Relaxed crystal structures

InGa3 (Pm-3m), relaxed in r2SCAN+rVV10:
{"group": "Pm-3m", "cell": {"a": 4.291}, "sites": [["In", "1a", 0, 0, 0], ["Ga", "3c", 0, 0.5, 0.5]]}

Ga (Fm-3m), relaxed in r2SCAN+rVV10:
{"group": "Fm-3m", "cell": {"a": 4.125}, "sites": [["Ga", "4a", 0, 0, 0]]}

InGa3 (Pm-3m), relaxed in rev-vdW-DF2:
{"group": "Pm-3m", "cell": {"a": 4.379}, "sites": [["In", "1a", 0, 0, 0], ["Ga", "3c", 0, 0.5, 0.5]]}

Cu3In (Pm-3m), relaxed in r2SCAN+rVV10:
{"group": "Pm-3m", "cell": {"a": 3.792}, "sites": [["In", "1a", 0, 0, 0], ["Cu", "3c", 0, 0.5, 0.5]]}

Zn3In (P63/mmc), relaxed in r2SCAN+rVV10:
{"group": "P6_3/mmc", "cell": {"a": 6.162, "c": 4.214}, "sites": [["Zn", "6h", 0.8502, 0.7004, 0.25], ["In", "2c", "1/3", "2/3", 0.25]]}

InGa3 (Cmcm), relaxed in r2SCAN+rVV10:
{"group": "Cmcm", "cell": {"a": 4.409, "b": 11.069, "c": 6.562}, "sites": [["In", "4c", 0, 0.0597, 0.25], ["Ga", "4c", 0, 0.7803, 0.25], ["Ga", "8f", 0, 0.3801, 0.046]]}

Cd3In (Pm-3m), relaxed in r2SCAN+rVV10:
{"group": "Pm-3m", "cell": {"a": 4.459}, "sites": [["In", "1a", 0, 0, 0], ["Cd", "3c", 0, 0.5, 0.5]]}

Cd (Fm-3m), relaxed in r2SCAN+rVV10:
{"group": "Fm-3m", "cell": {"a": 4.39}, "sites": [["Cd", "4a", 0, 0, 0]]}

InSn3 (Pm-3m), relaxed in r2SCAN+rVV10:
{"group": "Pm-3m", "cell": {"a": 4.738}, "sites": [["In", "1a", 0, 0, 0], ["Sn", "3c", 0, 0.5, 0.5]]}

Ag3In (Pm-3m), relaxed in r2SCAN+rVV10:
{"group": "Pm-3m", "cell": {"a": 4.158}, "sites": [["In", "1a", 0, 0, 0], ["Ag", "3c", 0, 0.5, 0.5]]}

Zn3In (Cmcm), relaxed in r2SCAN+rVV10:
{"group": "Cmcm", "cell": {"a": 5.23, "b": 12.519, "c": 4.221}, "sites": [["Zn", "4c", 0, 0.1176, 0.25], ["Zn", "8g", 0.2401, 0.4289, 0.25], ["In", "4c", 0, 0.7041, 0.25]]}

Cu3In (Fm-3m), relaxed in LDA:
{"group": "Fm-3m", "cell": {"a": 5.943}, "sites": [["In", "4a", 0, 0, 0], ["Cu", "4b", 0.5, 0.5, 0.5], ["Cu", "8c", 0.25, 0.25, 0.25]]}

Cu3In (Fm-3m), relaxed in r2SCAN+rVV10:
{"group": "Fm-3m", "cell": {"a": 6.02}, "sites": [["In", "4a", 0, 0, 0], ["Cu", "4b", 0.5, 0.5, 0.5], ["Cu", "8c", 0.25, 0.25, 0.25]]}

Cu3In (P63/mmc), relaxed in LDA:
{"group": "P6_3/mmc", "cell": {"a": 5.352, "c": 4.23}, "sites": [["Cu", "6h", 0.8436, 0.6872, 0.25], ["In", "2c", "1/3", "2/3", 0.25]]}

Cu3In (Cmcm), relaxed in LDA:
{"group": "Cmcm", "cell": {"a": 5.897, "b": 6.518, "c": 5.463}, "sites": [["Cu", "4c", 0, 0.2235, 0.25], ["Cu", "8e", 0.2885, 0, 0], ["In", "4c", 0, 0.7851, 0.25]]}

Cu3In (I4/mmm), relaxed in LDA:
{"group": "I4/mmm", "cell": {"a": 3.798, "c": 7.263}, "sites": [["In", "2a", 0, 0, 0], ["Cu", "2b", 0, 0, 0.5], ["Cu", "4d", 0, 0.5, 0.25]]}

Cu3In (I4/mmm), relaxed in r2SCAN+rVV10:
{"group": "I4/mmm", "cell": {"a": 3.857, "c": 7.327}, "sites": [["In", "2a", 0, 0, 0], ["Cu", "2b", 0, 0, 0.5], ["Cu", "4d", 0, 0.5, 0.25]]}

Cu3In (Pmmn), relaxed in r2SCAN+rVV10:
{"group": "Pmmn", "origin": 2, "cell": {"a": 4.295, "b": 5.354, "c": 4.738}, "sites": [["Cu", "2a", 0.25, 0.25, 0.2], ["Cu", "4e", 0.25, -0.003, 0.6527], ["In", "2b", 0.25, 0.75, 0.1512]]}

Cd3In (R-3m), relaxed in r2SCAN+rVV10:
{"group": "R-3m", "cell": {"a": 3.337, "c": 27.96}, "sites": [["In", "3a", 0, 0, 0], ["Cd", "3b", 0, 0, 0.5], ["Cd", "6c", 0, 0, 0.2479]]}

Cd3In (Cmcm), relaxed in r2SCAN+rVV10:
{"group": "Cmcm", "cell": {"a": 5.695, "b": 11.411, "c": 5.615}, "sites": [["Cd", "4c", 0, 0.1207, 0.25], ["Cd", "8g", 0.2499, 0.3757, 0.25], ["In", "4c", 0, 0.6297, 0.25]]}
